Relaxed structures from a DFT study of these cases:
- Ti on In's site with added H near the interface of amorphous HfO2 on amorphous In2O3
- Ti on In's site near the interface of amorphous HfO2 on amorphous In2O3

They can include metastable forms and reference structures, such as a clean host or a free molecule. Learned potentials proposed many of the starting structures, and made any amorphous part.

A periodic cell (HHf40In51O158Ti, charge +4), relaxed in r2SCAN:
251
Lattice="11 0 0 0 11 0 0 0 26.2338" pbc="T T T"
O 10.896 9.49 0.022
Hf 7.728 8.152 0.218
Hf 5.602 5.471 0.319
O 9.533 7.169 0.296
O 5.855 9.481 0.264
O 10.994 4.559 0.418
In 1.854 5.635 0.49
O 3.909 6.444 0.532
In 9.822 0.225 0.633
O 1.081 0.816 0.577
O 7.736 0.893 0.743
O 2.72 3.663 1
O 2.743 9.598 1.181
In 5.749 0.349 1.395
In 0.761 2.868 1.361
In 4.368 8.293 1.393
O 3.79 1.258 1.593
O 6.506 7.206 1.652
O 8.664 9.369 1.677
O 9.911 1.981 1.891
In 10.702 8.346 1.897
In 7.934 2.864 2.029
O 5.585 4.605 2.102
O 1.446 7.127 2.075
In 2.138 0.155 2.468
O 6.111 2.017 2.658
In 4.199 3.064 2.695
O 0.985 4.825 2.918
O 8.21 4.688 3.144
O 0.214 10.188 3.07
O 5.621 10.163 3.234
O 1.375 1.994 3.272
In 7.494 9.19 3.348
In 6.428 5.987 3.446
O 4.272 7.494 3.394
In 10.113 5.398 3.612
In 2.406 6.451 3.814
O 10.013 7.503 3.752
In 10.305 1.442 3.916
O 8.27 1.975 4.086
O 3.489 4.525 4.159
O 7.145 7.592 4.536
O 2.675 10.574 4.513
In 6.33 0.955 4.575
O 4.327 2.02 4.646
In 1.586 3.615 4.659
O 10.44 3.468 4.764
In 4.24 9.074 4.829
In 0.788 9.593 5.038
O 7.875 10.423 4.974
O 2.243 8.056 5.287
In 8.226 3.663 5.368
O 6.358 5.049 5.39
O 1.304 5.597 5.573
O 10.736 0.488 5.698
O 9.201 5.529 5.681
In 8.936 7.563 5.675
In 4.763 3.739 5.816
In 3.203 0.886 6.143
O 5.1 10.726 6.149
O 6.688 2.447 6.181
O 1.831 2.574 6.445
O 10.357 8.912 6.494
O 4.62 7.966 6.642
In 9.002 10.612 6.662
In 10.766 4.9 6.944
In 2.613 6.748 7.015
In 6.006 6.385 7.056
O 4.182 5.24 7.268
O 7.532 7.92 7.25
O 4.218 2.38 7.454
O 9.678 3.113 7.484
In 0.338 1.599 7.554
O 1.905 10.901 7.631
In 5.716 9.424 7.828
In 6.04 1.46 7.868
O 1.536 4.992 8.141
O 7.419 10.828 8.097
O 10.119 6.429 8.259
O 10.134 0.105 8.406
In 2.942 3.594 8.541
O 7.261 5.264 8.598
O 1.73 7.691 8.649
In 0.395 9.281 8.552
O 4.746 0.07 8.995
In 8.348 7.148 9.04
O 5.777 7.796 9.189
In 8.662 3.521 9.334
O 1.49 2.166 9.393
In 2.677 0.321 9.632
O 6.648 2.498 9.586
In 0.679 6.038 9.702
O 9.568 8.829 9.68
In 8.672 10.84 9.981
In 5.974 4.61 10.119
O 4.027 4.123 10.213
O 10.314 4.454 10.168
O 1.223 10.062 10.419
O 9.285 1.862 10.649
In 5.586 0.858 10.836
O 6.656 9.935 10.761
Ti 5.868 8.204 10.95
In 0.304 2.835 11.091
O 7.759 7.41 11.107
O 3.962 8.834 11.08
O 3.61 1.093 11.376
O 7.616 4.374 11.428
O 0.501 7.184 11.436
O 1.636 4.776 11.475
O 5.445 6.25 11.497
In 9.658 8.277 11.772
In 1.875 8.731 11.841
H 4.122 9.272 11.943
In 3.622 5.219 12.014
O 8.996 10.277 12.026
O 6.766 1.16 12.449
In 8.249 2.665 12.468
O 0.935 1.543 12.748
In 7.425 6.037 12.719
O 10.22 3.653 12.89
In 0.135 5.506 12.876
O 5.851 8.638 13.026
In 3.027 2.178 13.072
O 4.509 3.643 13.143
O 9.376 6.796 13.293
O 0.187 9.016 13.28
In 7.19 10.253 13.257
In 10.388 10.922 13.434
O 3.097 9.052 13.513
O 3.603 6.219 13.887
O 9.258 1.562 14.027
O 1.655 3.87 14.141
O 7.259 3.455 14.281
O 6.314 6.051 14.472
O 3.687 0.956 14.608
Hf 0.154 2.623 14.582
Hf 4.522 7.994 14.585
O 8.813 9.362 14.619
O 0.628 6.312 14.763
In 2.24 10.408 14.832
Hf 5.431 4.126 14.891
O 6.924 0.307 15.149
Hf 10.386 7.949 15.108
O 0.513 0.523 15.163
Hf 2.376 5.465 15.452
O 6.245 8.425 15.636
Hf 8 2.126 15.675
O 9.727 3.549 15.701
O 1.151 8.797 15.723
O 3.601 3.852 15.896
O 9.053 6.409 16.107
O 3.861 9.677 16.062
Hf 4.946 0.558 16.218
O 3.403 7.119 16.229
O 5.926 2.512 16.299
Hf 7.082 6.77 16.412
Hf 8.083 9.991 16.487
O 9.21 0.703 16.616
O 0.989 2.462 16.563
O 5.76 5.224 16.71
O 9.897 8.941 16.913
Hf 9.387 4.71 17.286
Hf 2.376 8.503 17.334
Hf 0.162 0.844 17.428
O 1.794 5.051 17.355
O 8.089 3.164 17.524
O 6.306 10.722 17.497
O 3.649 1.101 17.614
Hf 2.618 3.132 17.655
O 7.555 8.328 17.666
O 1.395 10.325 17.927
Hf 6.31 3.921 18.082
O 0.802 7.442 18.105
O 7.666 5.594 18.258
O 4.449 3.386 18.561
O 10.643 4.466 18.763
O 8.586 10.222 18.823
O 1.525 1.675 18.945
O 10.094 1.575 19.034
Hf 10.199 8.611 18.965
O 3.218 9.036 19.147
Hf 6.612 9.658 19.148
Hf 1.271 5.814 19.342
Hf 2.949 0.137 19.395
O 5.847 7.841 19.42
O 2.167 3.889 19.629
O 3.203 6.261 19.584
O 9.068 7.271 19.853
O 4.988 10.696 19.927
Hf 0.253 2.945 20.136
O 6.158 4.47 20.111
Hf 7.179 6.406 20.222
Hf 8.977 0.572 20.425
O 10.584 9.992 20.357
Hf 4.12 3.658 20.532
Hf 4.044 7.684 20.523
O 7.235 1.8 20.572
O 0.488 7.512 20.578
O 3.7 1.691 20.779
O 7.234 10.248 21.056
O 0.326 4.946 21.165
O 2.003 10.734 21.227
O 9.609 2.486 21.342
O 8.483 5.142 21.265
Hf 5.659 0.776 21.538
O 5.508 6.666 21.52
Hf 7.498 3.487 21.823
Hf 9.928 6.552 21.845
Hf 0.902 9.124 21.802
O 1.127 2.482 21.98
O 3.232 4.721 21.985
O 7.843 7.581 21.995
O 2.802 8.067 22.06
O 5.408 2.847 22.151
O 9.321 0.145 22.39
O 10.04 8.536 22.664
O 4.291 10.937 22.743
Hf 2.509 1.074 22.825
Hf 8.074 9.567 22.897
Hf 1.354 4.451 23.002
O 6.502 4.792 23.181
O 0.699 6.486 23.172
Hf 10.262 1.786 23.288
Hf 6.519 6.81 23.39
O 6.815 0.325 23.523
O 8.246 2.801 23.526
Hf 4.486 4.389 23.606
O 6.187 8.838 23.635
O 0.838 0.579 23.791
O 3.031 2.822 23.817
O 9.262 6.278 23.902
O 1.191 9.03 23.868
O 10.801 3.659 24.003
O 4.593 6.429 23.972
Hf 2.665 7.312 24.024
O 2.517 5.226 24.514
Hf 5.057 10.309 24.538
Hf 10.486 7.876 24.706
O 8.605 9.019 24.814
O 3.157 0.421 24.884
O 9.391 1.136 25.032
O 3.555 8.905 24.959
Hf 7.456 1.772 25.095
In 9.415 4.716 25.304
O 6.92 6.56 25.426
O 5.003 3.879 25.506
O 5.507 1.13 25.584
O 1.287 7.335 25.618
Hf 1.813 10.086 25.587
In 3.581 2.239 25.872
O 7.842 3.615 26.199

A periodic cell (HHf40In51O158Ti, charge +2), relaxed in r2SCAN:
251
Lattice="11 0 0 0 11 0 0 0 26.2338" pbc="T T T"
O 10.906 9.507 0.014
Hf 5.382 5.489 0.166
O 5.847 9.5 0.249
O 9.532 7.213 0.306
Hf 7.746 8.212 0.251
O 10.966 4.581 0.374
O 1.113 0.854 0.537
In 9.83 0.24 0.605
O 3.791 6.54 0.618
O 7.734 0.894 0.724
In 1.71 5.755 0.738
O 2.733 3.718 0.97
O 2.807 9.694 1.129
In 0.777 2.911 1.339
In 5.758 0.377 1.389
In 4.378 8.364 1.468
O 3.811 1.305 1.582
O 8.679 9.451 1.7
O 9.935 1.996 1.838
O 6.602 7.5 1.886
In 10.658 8.437 1.948
In 7.963 2.859 1.974
O 5.583 4.719 1.982
O 1.395 7.338 2.197
In 2.161 0.189 2.446
O 6.123 2.091 2.618
In 4.23 3.13 2.642
O 0.993 4.817 2.837
O 8.284 4.688 3.034
O 0.216 10.271 3.114
O 1.384 2.002 3.249
O 5.664 10.211 3.245
In 6.569 5.934 3.375
O 4.224 7.586 3.445
In 7.452 9.041 3.365
In 10.152 5.434 3.591
O 9.78 7.538 3.713
In 2.384 6.528 3.821
In 10.334 1.431 3.86
O 8.295 1.933 4.033
O 3.505 4.55 4.114
In 6.386 0.936 4.54
O 2.708 10.619 4.511
O 4.389 2.014 4.618
In 1.583 3.656 4.59
O 7.012 7.5 4.715
O 10.439 3.471 4.76
In 4.252 9.105 4.905
O 7.878 10.321 5.003
In 0.832 9.685 5.077
O 6.433 4.901 5.291
In 8.312 3.587 5.39
O 2.257 8.122 5.359
O 1.269 5.649 5.504
O 9.183 5.558 5.637
O 10.73 0.55 5.698
In 8.93 7.604 5.731
In 4.765 3.731 5.761
In 3.262 0.931 6.132
O 6.8 2.328 6.194
O 5.124 10.714 6.189
O 1.898 2.632 6.391
O 10.37 8.965 6.483
In 9.001 10.656 6.671
In 6.098 6.398 6.803
O 4.648 7.984 6.758
In 10.756 4.99 6.91
In 2.656 6.772 7.008
O 4.225 5.287 7.12
O 7.487 8.004 7.308
In 0.363 1.707 7.473
O 4.273 2.431 7.451
O 9.668 3.194 7.464
O 1.95 10.95 7.6
In 6.099 1.509 7.928
In 5.75 9.454 7.89
O 1.552 5.065 8.088
O 10.045 6.499 8.22
O 7.49 10.86 8.25
O 10.227 0.189 8.351
In 2.967 3.659 8.505
O 7.22 5.379 8.538
In 0.454 9.352 8.513
O 1.724 7.738 8.591
O 4.789 0.168 9.025
In 8.283 7.26 9.103
O 1.474 2.247 9.303
In 8.723 3.641 9.349
In 2.669 0.43 9.603
O 6.689 2.576 9.606
In 0.65 6.139 9.623
O 5.969 8.29 9.606
O 9.651 8.931 9.65
In 8.889 10.968 9.97
O 4.034 4.413 10.079
O 10.418 4.51 10.139
In 6.029 4.614 10.089
O 1.361 10.049 10.415
O 9.404 1.922 10.624
In 5.366 0.949 10.934
In 0.384 2.907 11.09
O 3.451 1.558 11.238
O 7.987 7.373 11.154
O 7.756 4.338 11.336
O 3.559 7.393 11.274
Ti 5.345 7.984 11.261
O 0.55 7.139 11.425
O 4.606 9.922 11.392
O 1.697 4.632 11.624
O 5.689 6.099 11.623
In 9.778 8.266 11.754
In 2.005 8.668 11.819
In 3.645 5.345 11.979
O 8.979 10.221 11.978
O 6.967 0.87 12.11
H 4.261 9.922 12.308
In 8.262 2.606 12.4
O 0.885 1.556 12.749
In 7.64 6.007 12.69
O 10.206 3.671 12.905
In 0.195 5.495 12.898
In 2.929 2.342 13.134
O 4.51 3.681 13.073
O 5.954 8.485 13.053
O 0.274 9.069 13.243
In 7.244 10.136 13.322
O 9.53 6.837 13.386
In 10.428 10.947 13.351
O 3.201 9.085 13.517
O 9.224 1.523 13.983
O 7.12 3.256 14.115
O 3.974 6.066 14.126
O 1.621 3.839 14.244
O 3.672 0.965 14.536
O 6.773 5.867 14.549
Hf 0.079 2.618 14.598
O 8.82 9.328 14.629
O 0.79 6.366 14.721
Hf 5.43 4.229 14.801
Hf 4.503 8.044 14.758
In 2.237 10.407 14.821
O 6.882 0.292 15.093
O 0.492 0.515 15.149
Hf 10.466 7.97 15.123
Hf 2.447 5.457 15.512
Hf 7.942 2.148 15.635
O 9.622 3.584 15.64
O 6.241 8.366 15.697
O 1.233 8.774 15.694
O 3.611 3.803 15.894
O 3.879 9.71 16.06
Hf 4.918 0.593 16.186
O 9.235 6.479 16.239
O 5.911 2.55 16.273
O 3.378 7.156 16.312
Hf 7.176 6.771 16.43
Hf 8.095 10.009 16.489
O 9.148 0.76 16.576
O 0.867 2.447 16.604
O 5.718 5.312 16.686
O 10.024 9.229 16.875
Hf 9.388 4.691 17.3
Hf 0.11 0.75 17.399
O 1.784 5.039 17.361
Hf 2.283 8.485 17.404
O 6.261 10.671 17.438
O 8.04 3.177 17.5
O 3.64 1.129 17.59
Hf 2.573 3.086 17.641
O 7.763 8.313 17.727
O 1.52 10.364 17.856
Hf 6.252 3.958 18.015
O 0.689 7.446 18.137
O 7.662 5.582 18.241
O 4.407 3.397 18.534
O 10.629 4.426 18.773
Hf 9.949 8.57 18.834
O 8.498 10.305 18.786
O 1.502 1.629 18.935
O 10.082 1.522 19.016
Hf 6.568 9.625 19.108
O 3.179 8.991 19.216
Hf 2.928 0.103 19.379
Hf 1.227 5.791 19.383
O 5.829 7.799 19.424
O 2.136 3.849 19.616
O 3.167 6.23 19.593
O 9.049 7.165 19.896
O 4.974 10.7 19.867
Hf 0.243 2.889 20.124
O 6.125 4.451 20.081
O 10.52 9.862 20.245
Hf 7.135 6.373 20.253
Hf 8.942 0.551 20.401
Hf 4.093 3.618 20.504
O 7.209 1.753 20.56
Hf 4.036 7.615 20.57
O 0.506 7.385 20.662
O 3.664 1.653 20.773
O 7.193 10.188 21.029
O 0.306 4.878 21.173
O 1.946 10.687 21.199
O 9.585 2.442 21.314
O 8.443 5.091 21.288
Hf 5.633 0.729 21.516
O 5.49 6.619 21.605
Hf 7.467 3.436 21.809
Hf 0.858 9.053 21.758
O 3.209 4.684 21.946
Hf 9.893 6.5 21.851
O 1.095 2.418 21.971
O 7.817 7.549 21.992
O 5.384 2.812 22.122
O 2.779 7.972 22.101
O 9.327 0.077 22.342
O 10.018 8.491 22.654
O 4.268 10.86 22.7
Hf 2.49 1.018 22.802
Hf 8.049 9.522 22.875
Hf 1.322 4.407 23.012
O 6.501 4.725 23.215
Hf 10.245 1.723 23.256
O 0.547 6.381 23.273
O 6.786 0.271 23.471
O 8.23 2.717 23.476
Hf 6.615 6.729 23.47
Hf 4.454 4.355 23.561
O 6.195 8.763 23.664
O 0.828 0.526 23.786
O 2.992 2.785 23.786
O 9.062 6.273 23.915
O 1.172 8.965 23.851
O 10.761 3.594 23.983
Hf 2.655 7.267 24.082
O 4.677 6.337 24.176
O 2.54 5.202 24.434
Hf 5.054 10.266 24.522
Hf 10.473 7.848 24.716
O 3.159 0.396 24.833
O 8.602 9.024 24.806
O 3.553 8.88 24.937
O 9.365 1.062 24.983
Hf 7.438 1.735 25.07
In 9.401 4.682 25.264
O 4.962 3.803 25.46
O 5.498 1.095 25.55
O 6.875 6.577 25.587
O 1.28 7.321 25.638
Hf 1.809 10.072 25.563
In 3.522 2.208 25.856
O 7.873 3.535 26.126

A periodic cell (HHf40In51O158Ti, charge +2), relaxed in r2SCAN:
251
Lattice="11 0 0 0 11 0 0 0 26.2338" pbc="T T T"
O 10.889 9.52 0.018
Hf 7.712 8.181 0.22
Hf 5.492 5.55 0.26
O 9.517 7.205 0.298
O 5.837 9.519 0.253
O 10.942 4.593 0.411
O 3.812 6.518 0.534
In 9.828 0.257 0.636
O 1.064 0.868 0.561
O 7.726 0.897 0.742
In 1.747 5.722 0.651
O 2.694 3.715 0.989
O 2.781 9.714 1.132
In 5.717 0.392 1.379
In 0.742 2.924 1.383
In 4.316 8.343 1.417
O 3.769 1.316 1.585
O 6.44 7.282 1.644
O 8.652 9.387 1.681
O 9.897 2.014 1.891
In 10.698 8.381 1.906
In 7.919 2.885 2.001
O 5.54 4.678 2.046
O 1.475 7.305 2.119
In 2.116 0.196 2.454
O 6.083 2.077 2.629
In 4.178 3.126 2.669
O 0.973 4.798 2.885
O 8.182 4.711 3.137
O 0.18 10.239 3.076
O 5.599 10.213 3.225
O 1.343 1.995 3.288
In 7.463 9.225 3.338
In 6.371 6.036 3.417
O 4.254 7.52 3.414
In 10.119 5.402 3.591
In 2.343 6.49 3.805
O 9.989 7.51 3.751
In 10.281 1.47 3.924
O 8.24 1.981 4.054
O 3.473 4.564 4.154
O 7.116 7.622 4.52
O 2.66 10.595 4.506
In 6.309 0.991 4.551
O 4.31 2.048 4.63
In 1.56 3.637 4.638
O 10.399 3.487 4.81
In 4.215 9.096 4.84
In 0.77 9.62 5.029
O 7.85 10.444 4.975
In 8.178 3.707 5.288
O 2.22 8.086 5.311
O 6.317 5.091 5.365
O 1.27 5.619 5.562
O 10.72 0.509 5.707
O 9.161 5.549 5.675
In 8.916 7.581 5.65
In 4.734 3.771 5.799
In 3.187 0.915 6.13
O 5.083 10.757 6.148
O 6.673 2.487 6.161
O 1.819 2.593 6.44
O 10.342 8.928 6.486
O 4.607 7.997 6.646
In 8.992 10.626 6.657
In 10.729 4.889 6.917
In 2.577 6.755 7.008
In 5.986 6.412 7.054
O 7.525 7.942 7.237
O 4.158 5.266 7.264
O 4.211 2.409 7.444
O 9.7 3.109 7.55
In 0.33 1.615 7.563
O 1.899 10.921 7.636
In 5.709 9.449 7.829
In 6.036 1.491 7.85
O 1.507 4.996 8.131
O 7.41 10.857 8.082
O 10.101 6.425 8.241
O 10.128 0.108 8.412
In 2.923 3.609 8.532
In 0.39 9.294 8.549
O 7.247 5.275 8.591
O 1.712 7.696 8.65
O 4.738 0.1 8.987
In 8.343 7.158 9.021
O 5.77 7.797 9.165
O 1.486 2.178 9.405
In 8.665 3.542 9.36
In 2.672 0.334 9.64
O 6.64 2.509 9.583
In 0.644 6.04 9.69
O 9.569 8.832 9.68
In 8.667 10.847 9.983
In 5.964 4.625 10.111
O 4.015 4.134 10.202
O 10.293 4.483 10.231
O 1.227 10.063 10.422
O 9.278 1.868 10.663
O 6.665 9.95 10.699
In 5.588 0.869 10.83
Ti 5.874 8.228 10.933
O 3.965 8.858 11.05
In 0.3 2.85 11.108
O 7.753 7.412 11.087
O 3.614 1.109 11.382
O 7.592 4.377 11.44
O 0.506 7.188 11.432
O 1.627 4.769 11.489
O 5.431 6.26 11.48
In 9.656 8.274 11.771
In 1.886 8.732 11.848
H 4.121 9.274 11.925
In 3.613 5.223 12.01
O 8.988 10.27 12.028
O 6.771 1.147 12.447
In 8.244 2.672 12.482
In 7.395 6.059 12.718
O 0.929 1.542 12.753
O 10.215 3.651 12.917
In 0.108 5.513 12.871
O 5.868 8.642 12.966
In 3.019 2.187 13.086
O 4.507 3.652 13.145
O 9.355 6.798 13.282
O 0.198 9.014 13.281
In 7.194 10.247 13.284
O 3.145 9.069 13.493
In 10.371 10.908 13.456
O 3.56 6.245 13.859
O 9.251 1.558 14.035
O 1.661 3.85 14.153
O 7.258 3.46 14.288
O 6.253 6.069 14.456
O 3.686 0.957 14.613
Hf 0.149 2.617 14.591
Hf 4.57 7.985 14.579
O 8.846 9.388 14.622
O 0.605 6.29 14.771
In 2.256 10.389 14.832
Hf 5.433 4.133 14.897
Hf 10.424 7.981 15.142
O 6.922 0.309 15.155
O 0.519 0.506 15.164
Hf 2.375 5.475 15.442
O 6.286 8.447 15.59
Hf 7.998 2.119 15.69
O 9.721 3.553 15.706
O 1.221 8.752 15.695
O 3.604 3.862 15.894
O 9.049 6.439 16.126
O 3.883 9.673 16.065
Hf 4.947 0.549 16.223
O 3.452 7.101 16.227
O 5.928 2.514 16.307
Hf 7.079 6.822 16.449
Hf 8.084 9.965 16.507
O 9.199 0.706 16.618
O 0.977 2.445 16.57
O 5.782 5.231 16.709
O 9.939 9.015 16.909
Hf 9.375 4.722 17.283
O 1.792 5.05 17.345
Hf 2.395 8.484 17.328
Hf 0.162 0.808 17.421
O 8.088 3.165 17.532
O 6.301 10.715 17.499
O 3.656 1.113 17.615
Hf 2.611 3.125 17.649
O 7.556 8.313 17.717
O 1.458 10.329 17.89
Hf 6.309 3.925 18.084
O 0.791 7.44 18.093
O 7.664 5.588 18.281
O 4.44 3.401 18.553
O 10.636 4.462 18.748
O 8.569 10.232 18.822
O 1.519 1.656 18.942
Hf 10.156 8.595 18.94
O 10.094 1.561 19.025
Hf 6.601 9.635 19.142
O 3.209 9.007 19.172
Hf 1.26 5.81 19.336
Hf 2.944 0.116 19.386
O 5.819 7.834 19.466
O 2.154 3.876 19.614
O 3.195 6.238 19.587
O 9.066 7.245 19.873
O 4.979 10.703 19.907
Hf 0.247 2.934 20.124
O 6.145 4.466 20.114
Hf 7.157 6.408 20.236
O 10.584 9.971 20.324
Hf 8.967 0.568 20.412
Hf 4.11 3.654 20.526
O 7.226 1.795 20.561
O 0.489 7.496 20.573
Hf 4.035 7.645 20.559
O 3.684 1.686 20.775
O 7.217 10.242 21.049
O 0.316 4.938 21.147
O 1.996 10.716 21.223
O 9.601 2.481 21.327
O 8.461 5.138 21.285
Hf 5.648 0.768 21.524
O 5.486 6.62 21.568
Hf 7.48 3.479 21.823
Hf 9.917 6.546 21.838
Hf 0.895 9.103 21.794
O 1.114 2.47 21.968
O 3.221 4.717 21.967
O 7.821 7.589 21.985
O 5.397 2.841 22.14
O 2.787 8.032 22.092
O 9.319 0.133 22.37
O 10.027 8.533 22.651
O 4.284 10.926 22.727
Hf 2.507 1.072 22.811
Hf 8.057 9.563 22.888
Hf 1.339 4.458 22.998
O 6.5 4.765 23.212
O 0.647 6.469 23.18
Hf 10.254 1.775 23.273
Hf 6.546 6.785 23.407
O 6.804 0.312 23.508
O 8.242 2.772 23.505
Hf 4.466 4.398 23.601
O 6.178 8.82 23.644
O 0.836 0.573 23.786
O 3.016 2.825 23.801
O 9.195 6.292 23.894
O 1.172 9.019 23.869
O 10.78 3.652 23.983
O 4.627 6.411 24.08
Hf 2.646 7.298 24.072
O 2.517 5.227 24.472
Hf 5.047 10.307 24.537
Hf 10.47 7.879 24.707
O 8.59 9.031 24.807
O 3.154 0.445 24.859
O 3.537 8.922 24.947
O 9.383 1.114 25.013
Hf 7.451 1.761 25.086
In 9.397 4.716 25.276
O 4.97 3.893 25.508
O 6.927 6.562 25.454
O 5.495 1.149 25.564
O 1.252 7.324 25.619
Hf 1.795 10.124 25.565
In 3.541 2.267 25.866
O 7.859 3.579 26.164

A periodic cell (HHf40In51O158Ti, charge +4), relaxed in r2SCAN:
251
Lattice="11 0 0 0 11 0 0 0 26.2338" pbc="T T T"
O 10.895 9.518 0.016
Hf 5.402 5.473 0.171
O 9.528 7.22 0.314
Hf 7.742 8.222 0.274
O 5.84 9.496 0.269
O 10.946 4.58 0.398
O 1.109 0.863 0.538
In 9.812 0.242 0.617
O 3.793 6.511 0.597
O 7.725 0.907 0.733
In 1.706 5.738 0.722
O 2.733 3.716 0.973
O 2.788 9.707 1.133
In 0.775 2.907 1.336
In 5.76 0.374 1.406
In 4.34 8.353 1.403
O 3.82 1.309 1.593
O 8.691 9.466 1.717
O 9.935 1.996 1.853
O 6.653 7.494 1.915
In 10.669 8.433 1.943
In 7.966 2.851 1.982
O 5.597 4.711 1.989
O 1.407 7.337 2.171
In 2.164 0.2 2.446
O 6.135 2.086 2.649
In 4.242 3.13 2.653
O 1.012 4.821 2.849
O 8.283 4.65 3.115
O 0.222 10.271 3.111
O 1.39 2.005 3.253
O 5.685 10.212 3.279
In 6.559 5.94 3.385
O 4.242 7.563 3.378
In 7.468 9.032 3.376
In 10.168 5.43 3.605
O 9.813 7.53 3.725
In 2.403 6.505 3.776
In 10.357 1.427 3.867
O 8.316 1.877 4.063
O 3.526 4.549 4.133
O 2.727 10.603 4.495
In 6.401 0.927 4.556
O 4.386 2.011 4.626
In 1.606 3.647 4.59
O 7.044 7.491 4.745
O 10.451 3.481 4.775
In 4.264 9.097 4.818
In 0.85 9.651 5.047
O 7.875 10.25 5.078
In 8.299 3.601 5.332
O 6.423 4.902 5.289
O 2.27 8.096 5.314
O 1.28 5.638 5.501
O 10.789 0.535 5.697
O 9.181 5.558 5.696
In 8.951 7.611 5.725
In 4.789 3.7 5.783
In 3.268 0.918 6.108
O 6.789 2.358 6.2
O 5.16 10.755 6.172
O 1.932 2.633 6.399
O 10.415 8.937 6.5
O 4.693 7.973 6.614
In 9.079 10.661 6.66
In 6.116 6.375 6.797
In 10.78 4.938 6.905
In 2.643 6.715 6.932
O 4.251 5.259 7.156
O 7.497 7.959 7.401
In 0.418 1.681 7.486
O 4.285 2.366 7.5
O 9.735 3.133 7.476
O 1.995 10.936 7.588
In 5.857 9.434 7.707
In 6.115 1.457 7.917
O 1.578 5.024 8.075
O 10.217 6.524 8.213
O 7.535 10.822 8.243
O 10.304 0.13 8.354
In 3.012 3.656 8.498
In 0.515 9.249 8.508
O 7.27 5.334 8.566
O 1.905 7.695 8.628
O 4.854 0.002 9.053
In 8.449 7.114 9.078
H 4.331 7.813 9.077
O 5.285 7.941 9.234
O 1.536 2.242 9.344
In 8.738 3.569 9.312
In 2.707 0.424 9.557
O 6.755 2.541 9.565
In 0.773 6.063 9.675
O 9.675 8.873 9.663
In 8.965 10.957 9.939
O 4.045 4.406 10.119
In 6.043 4.534 10.096
O 10.389 4.513 10.125
O 1.411 10.02 10.364
O 9.433 1.911 10.629
In 5.508 0.704 10.922
O 7.678 7.498 11.043
In 0.381 2.914 11.085
Ti 5.497 7.915 11.128
O 3.579 1.248 11.306
O 7.763 4.367 11.33
O 0.498 7.184 11.407
O 3.698 7.593 11.372
O 1.671 4.763 11.508
O 5.874 9.633 11.594
O 5.669 6.075 11.684
In 9.67 8.287 11.736
In 1.942 8.696 11.844
O 8.944 10.273 11.949
In 3.625 5.385 11.996
O 6.902 1.126 12.266
In 8.308 2.67 12.419
In 7.584 5.977 12.685
O 0.934 1.578 12.751
O 10.223 3.696 12.894
In 0.172 5.536 12.875
In 2.997 2.255 13.074
O 4.463 3.715 13.106
O 0.202 9.044 13.233
O 9.418 6.839 13.274
In 7.207 10.298 13.26
In 10.358 10.909 13.434
O 3.103 9.165 13.511
O 6.079 8.497 13.811
O 9.251 1.556 13.997
O 3.682 6.195 14.029
O 7.177 3.309 14.183
O 1.62 3.889 14.174
O 6.598 5.873 14.502
O 3.694 0.985 14.58
Hf 0.117 2.635 14.582
O 8.857 9.424 14.604
O 0.671 6.36 14.747
Hf 4.201 8.056 14.747
Hf 5.427 4.147 14.842
In 2.218 10.49 14.861
O 6.913 0.303 15.12
Hf 10.432 7.993 15.137
O 0.473 0.542 15.167
O 6.26 8.4 15.3
Hf 2.355 5.419 15.505
Hf 7.97 2.138 15.657
O 9.663 3.556 15.675
O 1.193 8.829 15.71
O 3.583 3.824 15.903
O 9.122 6.404 16.147
O 3.832 9.689 16.117
Hf 4.926 0.626 16.233
O 5.9 2.537 16.275
Hf 7.136 6.694 16.372
O 3.318 7.117 16.351
Hf 8.107 10.024 16.503
O 9.195 0.74 16.614
O 0.935 2.479 16.573
O 5.698 5.256 16.689
O 9.852 8.934 16.923
Hf 9.378 4.69 17.305
Hf 0.13 0.85 17.441
O 1.748 5.027 17.377
O 7.197 8.373 17.436
Hf 2.286 8.522 17.429
O 8.041 3.171 17.51
O 6.306 10.825 17.477
O 3.577 1.098 17.592
Hf 2.586 3.107 17.67
O 1.338 10.316 17.976
Hf 6.267 3.949 18.059
O 0.751 7.417 18.124
O 7.644 5.603 18.213
O 4.428 3.354 18.552
O 10.615 4.445 18.785
O 8.524 10.149 18.778
O 10.052 1.551 19.029
O 1.488 1.665 18.951
Hf 10.16 8.602 18.977
Hf 6.529 9.65 19.096
O 3.183 9.023 19.217
Hf 2.912 0.126 19.43
Hf 1.247 5.789 19.379
O 5.812 7.846 19.51
O 2.146 3.868 19.629
O 3.174 6.254 19.605
O 8.97 7.299 19.806
O 4.962 10.738 19.874
O 6.122 4.484 20.088
Hf 0.22 2.922 20.15
Hf 7.117 6.415 20.273
Hf 8.93 0.535 20.411
O 10.528 9.979 20.37
Hf 4.098 3.634 20.524
O 7.204 1.78 20.555
O 0.426 7.492 20.601
Hf 4.028 7.632 20.608
O 3.644 1.672 20.797
O 7.193 10.213 21.016
O 0.312 4.929 21.165
O 1.963 10.698 21.229
O 9.572 2.458 21.324
O 8.463 5.126 21.253
Hf 5.64 0.752 21.532
O 5.471 6.624 21.632
Hf 7.484 3.462 21.807
Hf 0.864 9.099 21.833
Hf 9.878 6.541 21.87
O 1.088 2.454 21.979
O 3.207 4.704 21.953
O 7.819 7.554 21.997
O 5.388 2.836 22.121
O 2.742 7.984 22.117
O 9.268 0.128 22.37
O 10.003 8.526 22.681
O 4.264 10.881 22.707
Hf 2.494 1.054 22.817
Hf 8.03 9.548 22.892
Hf 1.316 4.436 23.013
O 6.511 4.75 23.208
O 0.538 6.422 23.243
Hf 10.233 1.748 23.271
O 6.769 0.293 23.475
O 8.22 2.745 23.487
Hf 6.61 6.747 23.49
Hf 4.457 4.377 23.564
O 6.177 8.783 23.653
O 0.814 0.53 23.764
O 2.996 2.81 23.795
O 9.063 6.289 23.918
O 1.17 8.981 23.89
O 10.753 3.627 23.984
Hf 2.651 7.282 24.111
O 4.676 6.348 24.189
O 2.528 5.22 24.44
Hf 5.044 10.285 24.525
Hf 10.458 7.868 24.737
O 3.15 0.417 24.834
O 8.58 9.039 24.82
O 9.359 1.098 25.003
O 3.55 8.892 24.968
Hf 7.428 1.76 25.081
In 9.392 4.696 25.276
O 4.979 3.799 25.451
O 5.495 1.095 25.566
O 6.874 6.592 25.598
O 1.259 7.305 25.638
Hf 1.796 10.108 25.58
In 3.534 2.22 25.863
O 7.856 3.56 26.146
